Relaxed surfaces of InAgCs2Cl6 (Fm-3m)

Miller indices refer to the conventional cell with roughly a = 10.4 Å. A slab's termination, or an adsorbate's site, needn't be the most stable one. Unless it was free, the lattice is the bulk crystal's, which may come from another functional.

A (111) slab (6 Ag, 36 Cl, 12 Cs and 6 In atoms), relaxed in r2SCAN+rVV10 with the first 38 atoms held:
60
Lattice="7.37 0 0 0 12.7652 0 0 0 34.4328" pbc="T T F"
Cl 1.786 1.031 12.657
Cl 5.584 1.031 12.657
Cs 0 4.255 12.703
Cl 3.685 4.32 12.657
Cl 1.899 7.414 12.657
Cl 5.471 7.414 12.657
Cs 3.685 10.638 12.703
Cl 0 10.702 12.657
Ag 3.685 2.128 14.208
Ag 0 8.51 14.208
Cs 0 0 15.712
Cs 3.685 6.383 15.712
Cl 1.786 3.224 15.758
Cl 5.584 3.224 15.758
Cl 0 6.318 15.758
Cl 1.899 9.606 15.758
Cl 5.471 9.606 15.758
Cl 3.685 12.7 15.758
In 0 4.255 17.216
In 3.685 10.638 17.216
Cs 3.685 2.128 18.721
Cl 0 2.192 18.675
Cl 1.786 5.286 18.675
Cl 5.584 5.286 18.675
Cs 0 8.51 18.721
Cl 3.685 8.575 18.675
Cl 1.899 11.669 18.675
Cl 5.471 11.669 18.675
Ag 0 0 20.225
Ag 3.685 6.383 20.225
Cs 0 4.255 21.73
Cs 3.685 10.638 21.73
Cl 1.899 1.096 21.775
Cl 5.471 1.096 21.775
Cl 3.685 4.19 21.775
Cl 1.786 7.479 21.775
Cl 5.584 7.479 21.775
Cl 0 10.573 21.775
Cl 0 1.715 9.287
Ag 0 4.101 9.363
Cl 2.008 5.48 9.519
Cl 5.362 5.48 9.519
Cs 3.685 1.93 9.829
Cl 3.685 8.512 9.819
Cs 0 8.632 9.786
Cl 1.844 11.666 9.824
Cl 5.526 11.666 9.824
In 0 12.662 11.118
In 3.685 6.47 11.17
In 3.685 2.04 23.263
In 0 8.613 23.315
Cs 3.685 6.58 24.604
Cl 1.844 9.61 24.609
Cl 5.526 9.61 24.609
Cs 0 12.643 24.647
Cl 3.685 12.763 24.613
Cl 2.008 3.03 24.914
Cl 5.362 3.03 24.914
Ag 0 4.409 25.069
Cl 0 6.795 25.146

A (110) slab (3 Ag, 18 Cl, 6 Cs and 3 In atoms), relaxed in r2SCAN+rVV10:
30
Lattice="7.37 0 0 0 10.4228 0 0 0 27.3228" pbc="T T F"
Cl 1.856 0 8.266
Cl 5.514 0 8.266
In 0 0 9.814
Cl 0 2.699 9.902
Cl 0 7.723 9.902
Ag 0 5.211 10.046
Cs 3.685 2.417 10.058
Cs 3.685 8.005 10.058
Cl 1.704 0 11.757
Cl 5.666 0 11.757
Cl 1.942 5.211 11.867
Cl 5.428 5.211 11.867
Ag 3.685 0 13.661
Cs 0 2.581 13.661
Cl 3.685 2.657 13.661
In 3.685 5.211 13.661
Cs 0 7.842 13.661
Cl 3.685 7.765 13.661
Cl 1.942 5.211 15.455
Cl 5.428 5.211 15.455
Cl 1.704 0 15.566
Cl 5.666 0 15.566
Cs 3.685 2.417 17.265
Ag 0 5.211 17.277
Cs 3.685 8.005 17.265
Cl 0 2.699 17.421
Cl 0 7.723 17.421
In 0 0 17.509
Cl 1.856 0 19.057
Cl 5.514 0 19.057

A (111) slab (8 Ag, 48 Cl, 16 Cs and 8 In atoms), relaxed in r2SCAN+rVV10 with the first 22 atoms held:
80
Lattice="7.37 0 0 0 12.7652 0 0 0 40.4504" pbc="T T F"
In 0 4.255 17.216
In 3.685 10.638 17.216
Cs 3.685 2.128 18.721
Cl 0 2.192 18.675
Cl 1.786 5.286 18.675
Cl 5.584 5.286 18.675
Cs 0 8.51 18.721
Cl 3.685 8.575 18.675
Cl 1.899 11.669 18.675
Cl 5.471 11.669 18.675
Ag 0 0 20.225
Ag 3.685 6.383 20.225
Cs 0 4.255 21.73
Cs 3.685 10.638 21.73
Cl 1.899 1.096 21.775
Cl 5.471 1.096 21.775
Cl 3.685 4.19 21.775
Cl 1.786 7.479 21.775
Cl 5.584 7.479 21.775
Cl 0 10.573 21.775
In 3.685 2.128 23.234
In 0 8.51 23.234
Cl 0 1.657 9.189
Cl 1.969 5.502 9.482
Cl 5.401 5.502 9.482
Ag 0 4.021 9.571
Cs 3.685 1.915 9.673
Cl 3.685 8.531 9.873
Cs 0 8.572 9.859
Cl 1.845 11.585 9.851
Cl 5.525 11.585 9.851
In 3.685 6.448 11.125
In 0 12.639 11.072
Cl 3.685 4.282 12.439
Cl 1.717 1.169 12.497
Cl 5.653 1.169 12.497
Cl 1.876 7.309 12.697
Cl 5.494 7.309 12.697
Cs 3.685 10.639 12.719
Cl 0 10.77 12.811
Cs 0 4.284 12.944
Ag 3.685 2.095 14.092
Ag 0 8.513 14.194
Cs 0 0.022 15.693
Cs 3.685 6.389 15.712
Cl 3.685 12.715 15.736
Cl 1.808 3.225 15.756
Cl 5.562 3.225 15.756
Cl 0 6.335 15.794
Cl 1.898 9.6 15.775
Cl 5.472 9.6 15.775
Cl 3.685 0.048 24.657
Cl 1.877 3.157 24.695
Cl 5.493 3.157 24.695
Cl 0 6.432 24.714
Cl 1.787 9.548 24.676
Cl 5.583 9.548 24.676
Cs 0 12.759 24.738
Cs 3.685 6.361 24.758
Ag 3.685 10.635 26.257
Ag 0 4.288 26.359
Cs 3.685 2.099 27.506
Cl 3.685 8.378 27.64
Cs 0 8.509 27.732
Cl 1.809 11.839 27.753
Cl 5.561 11.839 27.753
Cl 0 2.101 28.011
Cl 1.968 5.214 27.953
Cl 5.402 5.214 27.953
In 0 12.7 29.326
In 3.685 6.509 29.378
Cl 1.84 7.563 30.599
Cl 5.53 7.563 30.599
Cl 0 10.617 30.578
Cs 3.685 10.576 30.591
Cs 0 4.468 30.777
Ag 3.685 2.362 30.879
Cl 1.716 0.88 30.969
Cl 5.654 0.88 30.969
Cl 3.685 4.726 31.262

A (110) slab (5 Ag, 30 Cl, 10 Cs and 5 In atoms), relaxed in r2SCAN+rVV10 with the first 14 atoms held:
50
Lattice="7.37 0 0 0 10.4228 0 0 0 34.6928" pbc="T T F"
Cl 1.899 5.211 15.448
Cl 5.471 5.211 15.448
Cl 1.786 0 15.56
Cl 5.584 0 15.56
In 0 0 17.346
Cl 0 2.526 17.346
Cs 3.685 2.606 17.346
Ag 0 5.211 17.346
Cs 3.685 7.817 17.346
Cl 0 7.896 17.346
Cl 1.786 0 19.133
Cl 5.584 0 19.133
Cl 1.899 5.211 19.245
Cl 5.471 5.211 19.245
Cl 1.86 0 8.267
Cl 5.51 0 8.267
In 0 0 9.808
Cl 0 2.692 9.915
Cl 0 7.731 9.915
Cs 3.685 2.42 10.069
Ag 0 5.211 10.075
Cs 3.685 8.003 10.069
Cl 1.699 0 11.761
Cl 5.671 0 11.761
Cl 1.954 5.211 11.863
Cl 5.416 5.211 11.863
Ag 3.685 0 13.608
Cs 0 2.594 13.643
Cs 0 7.829 13.643
Cl 3.685 2.671 13.683
In 3.685 5.211 13.684
Cl 3.685 7.751 13.683
Cl 3.685 2.671 21.009
In 3.685 5.211 21.009
Cl 3.685 7.751 21.009
Ag 3.685 0 21.085
Cs 0 2.594 21.05
Cs 0 7.829 21.05
Cl 1.954 5.211 22.83
Cl 5.416 5.211 22.83
Cl 1.699 0 22.932
Cl 5.671 0 22.932
Cs 3.685 2.42 24.623
Ag 0 5.211 24.617
Cs 3.685 8.003 24.623
Cl 0 2.692 24.778
Cl 0 7.731 24.778
In 0 0 24.885
Cl 1.86 0 26.425
Cl 5.51 0 26.425
